Relaxed structures: P4/mbm Nb3Si2(100) on Fm-3m Cu(110)

3 cells of Nb3Si2(100) on 8 of Cu(110), with [01-1] along [1-1-4]; the film is strained by +4.8% and −2.4% in the plane and −0.6% along its normal. The learned potential PET-MAD placed the film on the substrate, for up to three pairs of terminations. DFT then relaxed up to 6 Å on each side of the interface, with the rest of the substrate held and the rest of the film rigid, and the same atoms of each slab alone.

The interface (80 Cu, 36 Nb and 24 Si atoms), relaxed in r2SCAN+rVV10:
140
Lattice="2.5239 7.1388 0 -10.0957 0 0 0 0 38.4" pbc="T T F"
Cu -8.83 1.783 6.785
Cu -6.306 1.783 6.785
Cu -3.782 1.783 6.785
Cu -1.258 1.783 6.785
Cu -6.306 5.352 6.785
Cu -3.782 5.352 6.785
Cu -1.258 5.352 6.785
Cu 1.266 5.352 6.785
Cu -7.568 3.568 7.92
Cu -5.044 3.568 7.92
Cu -2.52 3.568 7.92
Cu 0.004 3.568 7.92
Cu -7.568 7.137 7.92
Cu -5.044 7.137 7.92
Cu -2.52 7.137 7.92
Cu 0.004 7.137 7.92
Cu -8.829 1.785 9.217
Cu -6.305 1.785 9.217
Cu -3.781 1.785 9.217
Cu -1.257 1.785 9.217
Cu -6.305 5.354 9.217
Cu -3.781 5.354 9.217
Cu -1.257 5.354 9.217
Cu 1.267 5.354 9.217
Cu -10.094 0 10.452
Cu -7.57 0 10.452
Cu -5.047 0 10.452
Cu -2.523 0 10.452
Cu -7.57 3.569 10.452
Cu -5.046 3.569 10.452
Cu -2.523 3.569 10.452
Cu 0.001 3.569 10.452
Cu -8.834 1.785 11.691
Cu -6.31 1.785 11.691
Cu -3.786 1.785 11.691
Cu -1.262 1.785 11.691
Cu -6.31 5.354 11.691
Cu -3.786 5.354 11.691
Cu -1.262 5.354 11.691
Cu 1.262 5.354 11.691
Cu -5.056 3.577 12.928
Cu -7.579 0.013 12.972
Cu -0.016 0.01 12.964
Cu -7.574 3.549 12.976
Cu -2.529 3.589 12.951
Cu 0.01 3.566 12.988
Cu -2.518 7.121 12.974
Cu 0.003 7.129 12.959
Cu -6.309 1.725 14.237
Cu -3.793 1.778 14.156
Cu -1.271 1.795 14.219
Cu -6.337 5.404 14.177
Cu -3.796 5.4 14.223
Cu -1.255 5.352 14.236
Cu -8.847 1.75 14.268
Cu 1.264 5.351 14.261
Cu -5.112 3.624 15.338
Cu -2.508 3.595 15.442
Cu -0.042 0.035 15.52
Cu -7.613 3.519 15.459
Cu 0.009 3.566 15.527
Cu -0.005 7.13 15.459
Cu -5.081 7.131 15.617
Cu -2.511 7.1 15.59
Cu -3.896 1.913 16.527
Cu -6.489 5.287 16.589
Cu -6.34 1.808 16.726
Cu -1.27 1.841 16.713
Cu -3.751 5.286 16.685
Cu -8.844 1.865 16.837
Cu -1.193 5.283 16.796
Cu 1.234 5.278 16.867
Cu -2.76 0.4 17.84
Cu -5.118 3.596 17.782
Cu -0.051 0.083 18.073
Cu -2.682 3.329 18.113
Cu -0.101 3.379 18.296
Cu -5.323 5.873 18.433
Cu -7.484 1.111 18.686
Cu -2.463 5.899 18.688
Nb -7.405 3.863 18.992
Nb -4.793 1.404 19.137
Nb 0.409 5.797 19.341
Si -9.257 1.867 19.854
Si -1.615 4.18 20.001
Si -4.077 6.673 20.111
Nb -1.859 1.594 20.357
Nb -4.348 4.056 20.408
Nb -6.867 6.454 20.535
Nb -6.888 1.699 21.372
Nb 0.682 4.009 21.364
Nb -1.806 6.395 21.387
Si -4.123 1.861 21.637
Si -6.667 4.229 21.621
Si 0.922 6.632 21.729
Nb 0.265 1.289 22.488
Nb -2.262 3.613 22.495
Nb -4.787 6.019 22.533
Si -5.438 0.666 23.341
Si -7.951 3.047 23.357
Si -0.396 5.403 23.361
Nb -2.692 0.868 23.7
Nb -5.203 3.251 23.685
Nb -7.725 5.628 23.713
Nb -7.721 0.881 24.696
Nb -0.149 3.26 24.696
Nb -2.673 5.64 24.696
Si -0.388 0.658 25.019
Si -2.912 3.038 25.019
Si -5.436 5.417 25.019
Nb -4.788 1.256 25.861
Nb -7.312 3.635 25.861
Nb 0.26 6.015 25.861
Si -9.186 1.853 26.703
Si -1.614 4.233 26.703
Si -4.138 6.612 26.703
Nb -1.865 1.616 27.006
Nb -4.388 3.996 27.006
Nb -6.912 6.375 27.006
Nb -6.898 1.648 27.993
Nb 0.674 4.028 27.993
Nb -1.85 6.407 27.993
Si -4.144 1.842 28.376
Si -6.668 4.222 28.376
Si 0.904 6.602 28.376
Nb 0.26 1.258 29.172
Nb -2.264 3.637 29.172
Nb -4.788 6.017 29.172
Si -5.438 0.694 30.111
Si -7.962 3.074 30.111
Si -0.39 5.453 30.111
Nb -2.635 0.918 30.305
Nb -5.159 3.298 30.305
Nb -7.683 5.678 30.305
Nb -7.89 0.742 31.151
Nb -0.318 3.122 31.151
Nb -2.842 5.502 31.151
Si -0.37 0.651 31.732
Si -2.894 3.03 31.732
Si -5.418 5.41 31.732

The strained slab of P4/mbm Nb3Si2(100) alone (36 Nb and 24 Si atoms), relaxed in r2SCAN+rVV10:
60
Lattice="2.5239 7.1388 0 -10.0957 0 0 0 0 25.6" pbc="T T F"
Nb -4.762 1.265 6.584
Nb -7.287 3.645 6.584
Nb 0.286 6.024 6.583
Si -9.185 1.866 7.066
Si -1.613 4.246 7.066
Si -4.137 6.625 7.066
Nb -1.805 1.702 7.742
Nb -4.329 4.082 7.742
Nb -6.853 6.461 7.742
Nb -6.828 1.719 8.488
Nb 0.744 4.098 8.488
Nb -1.78 6.478 8.488
Si -4.098 1.902 8.949
Si -6.622 4.282 8.949
Si 0.95 6.661 8.949
Nb 0.274 1.289 9.708
Nb -2.25 3.668 9.708
Nb -4.774 6.048 9.708
Si -5.444 0.665 10.564
Si -7.968 3.044 10.564
Si -0.397 5.424 10.564
Nb -2.698 0.866 10.939
Nb -5.222 3.245 10.939
Nb -7.746 5.625 10.939
Nb -7.725 0.885 11.915
Nb -0.153 3.265 11.915
Nb -2.677 5.645 11.915
Si -0.392 0.663 12.238
Si -2.916 3.042 12.238
Si -5.44 5.422 12.238
Nb -4.792 1.26 13.079
Nb -7.316 3.64 13.079
Nb 0.256 6.019 13.079
Si -9.19 1.857 13.921
Si -1.618 4.237 13.921
Si -4.142 6.617 13.921
Nb -1.868 1.621 14.225
Nb -4.392 4 14.225
Nb -6.916 6.38 14.225
Nb -6.902 1.652 15.212
Nb 0.67 4.032 15.212
Nb -1.854 6.412 15.212
Si -4.148 1.847 15.594
Si -6.672 4.227 15.594
Si 0.9 6.606 15.594
Nb 0.257 1.262 16.39
Nb -2.267 3.642 16.39
Nb -4.791 6.021 16.39
Si -5.441 0.699 17.329
Si -7.965 3.078 17.329
Si -0.393 5.458 17.329
Nb -2.639 0.923 17.524
Nb -5.163 3.303 17.524
Nb -7.687 5.682 17.524
Nb -7.893 0.747 18.369
Nb -0.322 3.126 18.369
Nb -2.846 5.506 18.369
Si -0.373 0.655 18.95
Si -2.897 3.035 18.95
Si -5.421 5.414 18.95

The interface (80 Cu, 36 Nb and 24 Si atoms), relaxed in r2SCAN+rVV10:
140
Lattice="2.5239 7.1388 0 -10.0957 0 0 0 0 38.4" pbc="T T F"
Cu -8.83 1.783 6.841
Cu -6.306 1.783 6.841
Cu -3.782 1.783 6.841
Cu -1.258 1.783 6.841
Cu -6.306 5.352 6.841
Cu -3.782 5.352 6.841
Cu -1.258 5.352 6.841
Cu 1.266 5.352 6.841
Cu -7.568 3.568 7.976
Cu -5.044 3.568 7.976
Cu -2.52 3.568 7.976
Cu 0.004 3.568 7.976
Cu -7.568 7.137 7.976
Cu -5.044 7.137 7.976
Cu -2.52 7.137 7.976
Cu 0.004 7.137 7.976
Cu -8.829 1.785 9.274
Cu -6.305 1.785 9.274
Cu -3.781 1.785 9.274
Cu -1.257 1.785 9.274
Cu -6.305 5.354 9.274
Cu -3.781 5.354 9.274
Cu -1.257 5.354 9.274
Cu 1.267 5.354 9.274
Cu -10.094 0 10.509
Cu -7.57 0 10.509
Cu -5.047 0 10.509
Cu -2.523 0 10.509
Cu -7.57 3.569 10.509
Cu -5.046 3.569 10.509
Cu -2.523 3.569 10.509
Cu 0.001 3.569 10.509
Cu -8.834 1.785 11.747
Cu -6.31 1.785 11.747
Cu -3.786 1.785 11.747
Cu -1.262 1.785 11.747
Cu -6.31 5.354 11.747
Cu -3.786 5.354 11.747
Cu -1.262 5.354 11.747
Cu 1.262 5.354 11.747
Cu -7.58 3.586 13.006
Cu -5.045 3.572 13.035
Cu -2.516 3.563 13.017
Cu -0.008 3.581 13.009
Cu -7.568 7.125 13.035
Cu -5.04 7.13 13.012
Cu -2.533 7.137 13.018
Cu -0.01 7.137 13.018
Cu -8.847 1.782 14.246
Cu -6.315 1.81 14.26
Cu -3.776 1.78 14.286
Cu -1.259 1.75 14.273
Cu -6.298 5.339 14.287
Cu -3.793 5.332 14.306
Cu -1.294 5.371 14.3
Cu 1.255 5.377 14.294
Cu -7.6 3.614 15.498
Cu -2.508 3.602 15.52
Cu -0.038 3.631 15.467
Cu -5.065 7.122 15.485
Cu -2.567 7.13 15.513
Cu -5.005 3.581 15.628
Cu -0.041 7.048 15.567
Cu -7.567 7.059 15.617
Cu -1.318 1.646 16.692
Cu -3.781 1.706 16.747
Cu -8.923 1.825 16.668
Cu -6.368 1.865 16.712
Cu -6.296 5.289 16.843
Cu 1.214 5.351 16.929
Cu -3.856 5.418 16.962
Cu -1.359 5.457 17.048
Cu -0.238 3.369 17.834
Cu -7.848 0.144 17.905
Cu -2.75 3.444 17.891
Cu -5.185 0.275 17.968
Cu -7.551 3.511 18.016
Cu -5.06 3.639 18.518
Cu -2.091 1.171 18.916
Cu -7.38 6.147 18.861
Si -6.522 1.776 19.255
Si -1.193 6.471 19.342
Si 1.023 4.425 19.391
Nb -9.156 1.736 19.793
Nb -4.068 6.343 19.935
Nb -1.54 4.046 20
Nb -4.238 1.52 20.766
Nb -6.762 3.943 20.8
Si -4.022 4.075 20.947
Nb 0.844 6.367 20.953
Si -6.502 6.573 21.019
Si -1.418 1.788 21.094
Nb -7.16 1.212 21.839
Nb 0.452 3.597 21.913
Nb -2.129 5.969 21.903
Si -5.277 2.974 22.716
Si -2.786 0.631 22.769
Si -7.754 5.369 22.767
Nb 0.021 0.827 23.113
Nb -2.546 3.189 23.114
Nb -5.052 5.559 23.088
Nb -5.057 0.82 24.091
Nb -7.553 3.202 24.099
Nb 0.029 5.606 24.113
Si -7.787 0.608 24.395
Si -0.231 3.005 24.412
Si -2.758 5.369 24.413
Nb -2.096 1.213 25.255
Nb -4.62 3.593 25.255
Nb -7.144 5.972 25.255
Si -6.494 1.81 26.097
Si 1.078 4.19 26.097
Si -1.446 6.57 26.097
Nb -9.256 1.587 26.421
Nb -1.684 3.966 26.421
Nb -4.208 6.346 26.421
Nb -4.191 1.611 27.38
Nb -6.715 3.991 27.38
Nb 0.857 6.37 27.38
Si -1.432 1.814 27.756
Si -3.955 4.194 27.756
Si -6.479 6.573 27.756
Nb -7.151 1.202 28.61
Nb 0.421 3.582 28.61
Nb -2.103 5.962 28.61
Si -2.776 0.597 29.348
Si -5.3 2.977 29.348
Si -7.824 5.356 29.348
Nb -0.008 0.811 29.824
Nb -2.532 3.191 29.824
Nb -5.056 5.571 29.824
Nb -5.046 0.811 30.602
Nb -7.57 3.191 30.602
Nb 0.002 5.571 30.602
Si -7.747 0.644 31.254
Si -0.175 3.024 31.254
Si -2.699 5.403 31.254
Nb -2.108 1.219 31.68
Nb -4.632 3.599 31.68
Nb -7.156 5.978 31.68

The strained slab of P4/mbm Nb3Si2(100) alone (36 Nb and 24 Si atoms), relaxed in r2SCAN+rVV10:
60
Lattice="2.5239 7.1388 0 -10.0957 0 0 0 0 25.6" pbc="T T F"
Si -6.503 1.784 6.629
Si 1.069 4.164 6.629
Si -1.455 6.543 6.629
Nb -9.073 1.71 7.229
Nb -1.501 4.089 7.229
Nb -4.025 6.469 7.229
Nb -4.212 1.538 8.061
Nb -6.735 3.918 8.061
Nb 0.836 6.298 8.061
Si -1.448 1.745 8.189
Si -3.972 4.125 8.189
Si -6.495 6.505 8.189
Nb -7.134 1.203 9.192
Nb 0.438 3.583 9.192
Nb -2.086 5.962 9.192
Si -2.716 0.606 9.981
Si -5.24 2.986 9.981
Si -7.764 5.365 9.981
Nb 0.01 0.794 10.36
Nb -2.514 3.174 10.36
Nb -5.038 5.553 10.36
Nb -5.013 0.83 11.366
Nb -7.537 3.21 11.366
Nb 0.035 5.589 11.366
Si -7.793 0.599 11.674
Si -0.221 2.978 11.674
Si -2.745 5.358 11.674
Nb -2.084 1.203 12.515
Nb -4.608 3.582 12.515
Nb -7.132 5.962 12.515
Si -6.482 1.8 13.357
Si 1.09 4.18 13.357
Si -1.434 6.559 13.357
Nb -9.244 1.576 13.681
Nb -1.672 3.956 13.681
Nb -4.196 6.336 13.681
Nb -4.179 1.601 14.64
Nb -6.703 3.98 14.64
Nb 0.869 6.36 14.64
Si -1.42 1.804 15.015
Si -3.944 4.183 15.015
Si -6.468 6.563 15.015
Nb -7.139 1.192 15.87
Nb 0.432 3.572 15.87
Nb -2.091 5.951 15.87
Si -2.764 0.587 16.608
Si -5.288 2.966 16.608
Si -7.812 5.346 16.608
Nb 0.003 0.801 17.084
Nb -2.521 3.181 17.084
Nb -5.045 5.56 17.084
Nb -5.034 0.801 17.861
Nb -7.558 3.181 17.861
Nb 0.014 5.56 17.861
Si -7.735 0.634 18.514
Si -0.163 3.013 18.514
Si -2.687 5.393 18.514
Nb -2.096 1.209 18.94
Nb -4.62 3.588 18.94
Nb -7.144 5.968 18.94

The interface (80 Cu, 36 Nb and 24 Si atoms), relaxed in r2SCAN+rVV10:
140
Lattice="2.5239 7.1388 0 -10.0957 0 0 0 0 38.4" pbc="T T F"
Cu -8.83 1.783 6.919
Cu -6.306 1.783 6.919
Cu -3.782 1.783 6.919
Cu -1.258 1.783 6.919
Cu -6.306 5.352 6.919
Cu -3.782 5.352 6.919
Cu -1.258 5.352 6.919
Cu 1.266 5.352 6.919
Cu -7.568 3.568 8.054
Cu -5.044 3.568 8.054
Cu -2.52 3.568 8.054
Cu 0.004 3.568 8.054
Cu -7.568 7.137 8.054
Cu -5.044 7.137 8.054
Cu -2.52 7.137 8.054
Cu 0.004 7.137 8.054
Cu -8.829 1.785 9.351
Cu -6.305 1.785 9.351
Cu -3.781 1.785 9.351
Cu -1.257 1.785 9.351
Cu -6.305 5.354 9.351
Cu -3.781 5.354 9.351
Cu -1.257 5.354 9.351
Cu 1.267 5.354 9.351
Cu -10.094 0 10.586
Cu -7.57 0 10.586
Cu -5.047 0 10.586
Cu -2.523 0 10.586
Cu -7.57 3.569 10.586
Cu -5.046 3.569 10.586
Cu -2.523 3.569 10.586
Cu 0.001 3.569 10.586
Cu -8.834 1.785 11.825
Cu -6.31 1.785 11.825
Cu -3.786 1.785 11.825
Cu -1.262 1.785 11.825
Cu -6.31 5.354 11.825
Cu -3.786 5.354 11.825
Cu -1.262 5.354 11.825
Cu 1.262 5.354 11.825
Cu -7.572 0.003 13.114
Cu -5.051 0 13.081
Cu -2.527 0 13.098
Cu -0.001 0.002 13.102
Cu -7.585 3.572 13.092
Cu -5.045 3.572 13.1
Cu -2.53 3.575 13.102
Cu 0.009 3.561 13.088
Cu -6.317 1.802 14.341
Cu -1.268 1.784 14.34
Cu -1.264 5.349 14.335
Cu -6.314 5.352 14.338
Cu -8.838 1.765 14.393
Cu -3.783 1.798 14.365
Cu -3.796 5.353 14.377
Cu 1.264 5.368 14.382
Cu -5.059 0.019 15.539
Cu -7.588 0.024 15.645
Cu 0.001 0.008 15.637
Cu -7.604 3.549 15.591
Cu -5.047 3.559 15.648
Cu -2.522 3.578 15.64
Cu 0.012 3.565 15.554
Cu 0.006 7.137 15.617
Cu -6.313 1.748 16.844
Cu -1.259 1.767 16.818
Cu -6.309 5.354 16.78
Cu -1.293 5.444 16.821
Cu -3.78 1.786 16.913
Cu -3.806 5.363 16.917
Cu 1.227 5.305 16.998
Cu -8.833 1.811 17.151
Cu -0.242 3.621 17.914
Cu -5.057 0.037 18.004
Cu -7.28 3.616 17.997
Cu -2.626 3.618 18.149
Cu -7.621 6.983 18.121
Cu -2.44 0.159 18.173
Cu -4.954 3.497 18.248
Cu -5.177 6.97 18.19
Si -3.92 5.546 19.594
Nb -6.316 1.48 19.705
Nb -1.234 5.835 19.736
Si -9.118 1.099 19.773
Si -1.354 3.085 19.921
Nb 1.294 3.753 19.884
Nb -3.479 1.564 20.477
Nb -5.981 4.068 20.632
Nb 1.559 6.433 20.612
Si -2.799 6.963 21.451
Si -7.826 2.181 21.597
Si -0.284 4.543 21.642
Nb -5.507 6.716 21.83
Nb -2.999 4.352 21.867
Nb -0.44 1.944 21.993
Nb -5.555 1.959 22.88
Nb -8.109 4.322 22.926
Nb -0.542 6.723 22.883
Si -2.839 2.151 23.12
Si -5.334 4.546 23.159
Si 2.254 6.877 23.163
Nb -8.482 1.54 24.046
Nb -3.457 6.33 23.994
Nb -0.961 3.944 24.057
Si -4.104 0.974 24.876
Si -6.628 3.353 24.876
Si 0.944 5.733 24.876
Nb -1.34 1.196 25.2
Nb -3.864 3.576 25.2
Nb -6.388 5.955 25.2
Nb -6.39 1.196 26.209
Nb 1.182 3.575 26.209
Nb -1.342 5.955 26.209
Si -9.152 0.973 26.532
Si -1.58 3.353 26.532
Si -4.104 5.732 26.532
Nb -3.456 1.561 27.357
Nb -5.98 3.941 27.357
Nb 1.591 6.321 27.357
Si -7.862 2.139 28.224
Si -0.29 4.519 28.224
Si -2.814 6.898 28.224
Nb -0.531 1.941 28.502
Nb -3.055 4.321 28.502
Nb -5.579 6.701 28.502
Nb -5.513 1.971 29.47
Nb -8.037 4.351 29.47
Nb -0.465 6.731 29.47
Si -2.796 2.177 29.828
Si -5.32 4.556 29.828
Si 2.252 6.936 29.828
Nb -8.522 1.579 30.723
Nb -0.95 3.959 30.723
Nb -3.474 6.338 30.723
Si -4.005 0.971 31.555
Nb -1.261 1.283 31.635
Si -6.529 3.35 31.555
Nb -3.785 3.662 31.635
Si 1.043 5.73 31.555
Nb -6.309 6.042 31.635

The strained slab of P4/mbm Nb3Si2(100) alone (36 Nb and 24 Si atoms), relaxed in r2SCAN+rVV10:
60
Lattice="2.5239 7.1388 0 -10.0957 0 0 0 0 25.6" pbc="T T F"
Si -9.068 0.993 6.894
Nb -6.255 1.326 6.858
Si -1.496 3.372 6.894
Nb -8.779 3.705 6.858
Si -4.02 5.752 6.894
Nb -1.208 6.085 6.858
Nb -3.447 1.604 7.733
Nb -5.971 3.984 7.733
Nb 1.601 6.364 7.733
Si -7.827 2.192 8.626
Si -0.256 4.572 8.626
Si -2.78 6.952 8.626
Nb -0.452 1.992 9.015
Nb -2.975 4.372 9.015
Nb -5.499 6.751 9.015
Nb -5.562 1.964 9.982
Nb -8.086 4.344 9.982
Nb -0.514 6.723 9.982
Si -2.805 2.164 10.252
Si -5.329 4.544 10.252
Si 2.243 6.923 10.252
Nb -8.495 1.583 11.125
Nb -0.923 3.962 11.125
Nb -3.447 6.342 11.125
Si -4.095 0.989 11.972
Si -6.619 3.369 11.972
Si 0.953 5.748 11.972
Nb -1.331 1.212 12.296
Nb -3.855 3.592 12.296
Nb -6.378 5.971 12.296
Nb -6.38 1.212 13.305
Nb 1.192 3.591 13.305
Nb -1.332 5.971 13.305
Si -9.142 0.989 13.628
Si -1.571 3.369 13.628
Si -4.094 5.748 13.628
Nb -3.447 1.577 14.453
Nb -5.971 3.957 14.453
Nb 1.601 6.337 14.453
Si -7.852 2.155 15.32
Si -0.28 4.535 15.32
Si -2.804 6.914 15.32
Nb -0.522 1.957 15.598
Nb -3.046 4.337 15.598
Nb -5.57 6.716 15.598
Nb -5.503 1.987 16.567
Nb -8.027 4.367 16.567
Nb -0.456 6.746 16.567
Si -2.786 2.193 16.924
Si -5.31 4.572 16.924
Si 2.261 6.952 16.924
Nb -8.512 1.595 17.819
Nb -0.94 3.975 17.819
Nb -3.464 6.354 17.819
Si -3.996 0.987 18.651
Nb -1.252 1.298 18.731
Si -6.519 3.366 18.651
Nb -3.776 3.678 18.731
Si 1.052 5.746 18.651
Nb -6.3 6.058 18.731
